Relaxed structures: Fm-3m Au(111) on P-3m1 MgBr2(0001)

7 cells of Au(111) on 4 of MgBr2(0001), with [3-1-2] along [11-20]; the film is strained by −0.6% and −0.6% in the plane and +0.9% along its normal. The learned potential PET-MAD placed the film on the substrate, for up to three pairs of terminations. DFT then relaxed up to 6 Å on each side of the interface, with the rest of the substrate held and the rest of the film rigid, and the same atoms of each slab alone.

The interface (Au35Br24Mg12), relaxed in r2SCAN+rVV10:
71
Lattice="7.6472 0 0 -3.8236 6.6227 0 0 0 43.2" pbc="T T F"
Br 1.914 1.105 7.379
Br 5.737 1.105 7.379
Br 0.002 4.416 7.379
Br 3.826 4.416 7.379
Mg 0 0.002 8.882
Mg 3.824 0.002 8.882
Mg -1.912 3.314 8.882
Mg 1.912 3.314 8.882
Br 0.003 2.209 10.377
Br 3.826 2.209 10.377
Br -1.909 5.52 10.377
Br 1.914 5.52 10.377
Br 1.912 1.104 13.637
Br 5.735 1.104 13.637
Br 0 4.415 13.637
Br 3.824 4.415 13.637
Mg 0 0 15.134
Mg 3.824 0 15.134
Mg -1.912 3.311 15.134
Mg 1.912 3.311 15.134
Br 0 2.208 16.632
Br 3.824 2.208 16.632
Br -1.912 5.519 16.632
Br 1.912 5.519 16.632
Br 1.915 1.112 19.85
Br 5.739 1.115 19.849
Br 0.003 4.426 19.848
Br 3.825 4.425 19.851
Mg 3.828 0.011 21.348
Mg -1.909 3.322 21.349
Mg 1.913 3.321 21.349
Mg 0.003 0.011 21.35
Br 0.003 2.219 22.849
Br 3.826 2.218 22.848
Br -1.908 5.528 22.849
Br 1.913 5.53 22.849
Au 0.072 0.193 26.174
Au 2.799 1.137 26.174
Au 5.537 2.083 26.173
Au 0.626 3.035 26.171
Au 3.352 3.979 26.173
Au -1.565 4.917 26.17
Au 1.161 5.875 26.17
Au 6.068 0.493 28.583
Au 1.152 1.441 28.583
Au 3.884 2.386 28.585
Au -1.032 3.332 28.581
Au 1.699 4.278 28.582
Au 4.431 5.224 28.583
Au -0.486 6.17 28.581
Au 4.425 0.781 30.95
Au -0.491 1.728 30.95
Au 2.24 2.674 30.95
Au 4.971 3.62 30.95
Au 0.055 4.566 30.95
Au 2.786 5.512 30.95
Au -2.13 6.458 30.95
Au 0.06 0.149 33.344
Au 2.791 1.095 33.344
Au 5.522 2.041 33.344
Au 0.606 2.987 33.344
Au 3.338 3.933 33.344
Au -1.578 4.88 33.344
Au 1.153 5.826 33.344
Au 6.069 0.466 35.797
Au 1.153 1.412 35.797
Au 3.885 2.358 35.797
Au -1.032 3.304 35.797
Au 1.7 4.25 35.797
Au 4.431 5.197 35.797
Au -0.485 6.143 35.797

The strained slab of Fm-3m Au(111) alone (Au35), relaxed in r2SCAN+rVV10:
35
Lattice="7.6472 0 0 -3.8236 6.6227 0 0 0 23.04" pbc="T T F"
Au 0.082 0.207 6.742
Au 2.813 1.153 6.742
Au 5.545 2.099 6.741
Au 0.628 3.046 6.741
Au 3.359 3.991 6.741
Au -1.557 4.938 6.741
Au 1.174 5.884 6.741
Au 6.079 0.519 9.156
Au 1.163 1.465 9.156
Au 3.894 2.411 9.156
Au -1.022 3.357 9.156
Au 1.71 4.303 9.156
Au 4.441 5.25 9.156
Au -0.476 6.195 9.156
Au 4.436 0.823 11.524
Au -0.48 1.769 11.524
Au 2.251 2.715 11.524
Au 4.982 3.661 11.524
Au 0.066 4.607 11.524
Au 2.797 5.554 11.524
Au -2.119 6.5 11.524
Au 0.072 0.191 13.918
Au 2.803 1.137 13.918
Au 5.534 2.083 13.918
Au 0.618 3.029 13.918
Au 3.349 3.975 13.918
Au -1.567 4.921 13.918
Au 1.164 5.867 13.918
Au 6.081 0.508 16.371
Au 1.165 1.454 16.371
Au 3.896 2.4 16.371
Au -1.02 3.346 16.371
Au 1.711 4.292 16.371
Au 4.442 5.238 16.371
Au -0.474 6.184 16.371
